Relaxed structures from a DFT study of the Σ11 (77-1)/(-5-57)[1-10] asymmetric tilt grain boundary in diamond-cubic Ge

They can include metastable forms and reference structures, such as a clean host or a free molecule. Learned potentials proposed many of the starting structures, and made any amorphous part.

One form of the boundary (Ge220), relaxed in r2SCAN:
220
Lattice="8.028 0 0.0008 -2.007 19.9694 0.0019 -4.0161 -5.0572 31.6983" pbc="T T T"
Ge 3.01 2.091 0.367
Ge 7.024 2.09 0.365
Ge 1.003 3.476 0.722
Ge 5.017 3.478 0.716
Ge 3.009 7.8 1.014
Ge 7.026 7.802 1.016
Ge 1.004 9.235 0.97
Ge 5.017 9.231 0.974
Ge 1.003 14.797 1.043
Ge 5.019 14.799 1.039
Ge -1.004 13.43 1.064
Ge 3.011 13.432 1.068
Ge -1.003 19.052 1.864
Ge 3.01 19.051 1.859
Ge 3.011 0.474 2.18
Ge 7.022 0.473 2.181
Ge 1.004 4.657 2.946
Ge 5.017 4.665 2.932
Ge -1 6.124 2.92
Ge 3.009 6.127 2.922
Ge 1.002 10.636 2.911
Ge 5.015 10.632 2.915
Ge -1.006 11.994 3.061
Ge 3.01 11.995 3.067
Ge 1.003 15.926 3.166
Ge 5.02 15.93 3.162
Ge -1.002 17.261 3.491
Ge 3.01 17.257 3.48
Ge 3.012 1.553 4.46
Ge 7.019 1.551 4.462
Ge 0.999 9.068 4.7
Ge 5.018 9.062 4.704
Ge -1.003 7.656 4.833
Ge 3.007 7.661 4.836
Ge 1.003 2.96 4.879
Ge 5.017 2.982 4.86
Ge -1.006 13.168 5.239
Ge 3.015 13.168 5.25
Ge 1.006 14.526 5.158
Ge 5.02 14.533 5.154
Ge 3.01 17.905 5.838
Ge -1.003 17.921 5.853
Ge 3.021 -0.415 5.993
Ge 7.015 -0.417 6
Ge 1.003 16.387 6.723
Ge 5.026 16.389 6.726
Ge 5.022 10.242 6.808
Ge 1 10.263 6.797
Ge -1.006 11.606 7.142
Ge 3.015 11.587 7.139
Ge -0.986 7.065 7.236
Ge 2.995 7.069 7.24
Ge 1.005 3.502 7.436
Ge 5.019 3.622 7.384
Ge -0.984 4.816 8.144
Ge 2.994 4.819 8.145
Ge 1.002 8.226 8.072
Ge 5.022 8.186 8.069
Ge -1.054 0.19 8.362
Ge 3.07 0.195 8.352
Ge 5.022 1.605 8.806
Ge 1.008 1.436 8.892
Ge 1.061 15.926 9.115
Ge 4.961 15.925 9.119
Ge -1.005 12.388 9.534
Ge 3.009 12.274 9.551
Ge 1.732 18.223 9.722
Ge 4.298 18.221 9.741
Ge 3.01 14.698 9.993
Ge -1.001 14.866 10.011
Ge 5.029 8.85 10.383
Ge 0.988 8.86 10.392
Ge 0.982 11.328 10.608
Ge 5.037 11.32 10.6
Ge -1.005 5.361 10.653
Ge 3.007 5.377 10.652
Ge 1.004 1.99 11.332
Ge 5.013 2.022 11.29
Ge -1.004 7.778 11.28
Ge 3.007 7.806 11.272
Ge 1.003 4.413 11.725
Ge 5.014 4.428 11.73
Ge 3.066 -1.365 12.018
Ge -1.073 -1.371 12.053
Ge -1.021 1.048 12.377
Ge 3.025 1.046 12.377
Ge -1.002 15.128 12.469
Ge 3.007 15.133 12.458
Ge -0.995 17.558 12.861
Ge -3.008 11.697 13.039
Ge 0.999 11.705 13.048
Ge 2.987 17.538 13.062
Ge -3.015 14.116 13.466
Ge 1.009 14.124 13.483
Ge -1.002 8.223 13.67
Ge 3.01 8.224 13.668
Ge -1.004 10.661 14.037
Ge 3.01 10.662 14.032
Ge 1.003 4.83 14.182
Ge 5.02 4.839 14.184
Ge 1.004 7.243 14.651
Ge 5.019 7.248 14.651
Ge -1.011 1.432 14.806
Ge 3.016 1.438 14.805
Ge -1.005 3.846 15.224
Ge 3.014 3.851 15.219
Ge 1.031 -2.012 15.295
Ge 4.991 -2.036 15.438
Ge 1.006 0.4 15.775
Ge 5.014 0.397 15.801
Ge -3.006 14.518 15.899
Ge 1.002 14.515 15.924
Ge -2.983 16.951 16.261
Ge 0.977 16.928 16.404
Ge -1.006 11.065 16.48
Ge 3.013 11.07 16.475
Ge -1.008 13.477 16.894
Ge 3.019 13.484 16.894
Ge -3.011 7.668 17.048
Ge 1.004 7.673 17.048
Ge -3.011 10.077 17.515
Ge 1.005 10.085 17.517
Ge -1.002 4.254 17.667
Ge 3.012 4.255 17.662
Ge -1.002 6.692 18.031
Ge 3.01 6.693 18.029
Ge 1 0.791 18.216
Ge 5.024 0.8 18.233
Ge -0.979 -2.623 18.637
Ge 1.009 3.211 18.651
Ge 5.016 3.219 18.661
Ge 3.003 -2.643 18.838
Ge -0.999 -0.217 19.241
Ge 3.011 -0.213 19.23
Ge -1.017 13.87 19.322
Ge 3.029 13.867 19.322
Ge 3.081 16.287 19.646
Ge -1.058 16.281 19.681
Ge -3.005 10.488 19.969
Ge 1.005 10.503 19.974
Ge -0.999 7.11 20.427
Ge 3.012 7.138 20.42
Ge -3.005 12.893 20.409
Ge 1.004 12.925 20.367
Ge -0.999 9.538 21.047
Ge 3.013 9.554 21.047
Ge -3.029 3.596 21.099
Ge 1.026 3.588 21.091
Ge -3.021 6.066 21.316
Ge 1.02 6.056 21.308
Ge 3.009 0.05 21.689
Ge -1.002 0.218 21.706
Ge -2.29 -3.305 21.959
Ge 0.276 -3.308 21.977
Ge -1.001 2.642 22.148
Ge 3.013 2.527 22.165
Ge -2.953 -1.009 22.58
Ge 0.947 -1.011 22.584
Ge 1 13.48 22.807
Ge -3.014 13.311 22.893
Ge -1.062 14.721 23.347
Ge 3.062 14.726 23.337
Ge -3.014 6.73 23.63
Ge 1.006 6.69 23.627
Ge -0.986 10.097 23.554
Ge 2.992 10.099 23.556
Ge -3.01 11.294 24.316
Ge 1.003 11.414 24.264
Ge -0.987 7.847 24.459
Ge 2.994 7.851 24.463
Ge -1.007 3.329 24.56
Ge 3.015 3.309 24.557
Ge -3.014 4.674 24.891
Ge 1.008 4.653 24.902
Ge -3.018 -1.474 24.973
Ge 1.005 -1.472 24.976
Ge -5.006 15.332 25.7
Ge -1.012 15.33 25.706
Ge 3.011 -3.006 25.847
Ge -1.002 -2.99 25.861
Ge -1.006 1.747 26.45
Ge -3.012 0.383 26.546
Ge 1.002 0.39 26.542
Ge 3.014 1.747 26.46
Ge -3.009 11.934 26.839
Ge 1.005 11.956 26.821
Ge -0.998 7.255 26.863
Ge 3.011 7.26 26.867
Ge 1.009 5.848 26.999
Ge -3.01 5.854 26.995
Ge -5.01 13.364 27.237
Ge -1.004 13.363 27.24
Ge -1.002 -2.342 28.219
Ge 3.011 -2.345 28.208
Ge -3.012 -1.014 28.538
Ge 1.005 -1.01 28.533
Ge -1.002 2.921 28.632
Ge 3.014 2.922 28.638
Ge -3.007 4.284 28.784
Ge 1.006 4.28 28.788
Ge -1.001 8.789 28.777
Ge 3.008 8.791 28.78
Ge -3.009 10.25 28.767
Ge 1.004 10.259 28.754
Ge -5.014 14.442 29.518
Ge -1.003 14.441 29.519
Ge -1.002 -4.135 29.84
Ge 3.011 -4.136 29.835
Ge -1.003 1.484 30.631
Ge 3.013 1.485 30.635
Ge -3.011 0.117 30.66
Ge 1.006 0.119 30.656
Ge -3.009 5.684 30.725
Ge 1.004 5.681 30.729
Ge -5.018 7.114 30.683
Ge -1.001 7.115 30.685
Ge -3.009 11.438 30.983
Ge 1.005 11.44 30.977
Ge -5.016 12.826 31.334
Ge -1.002 12.825 31.333
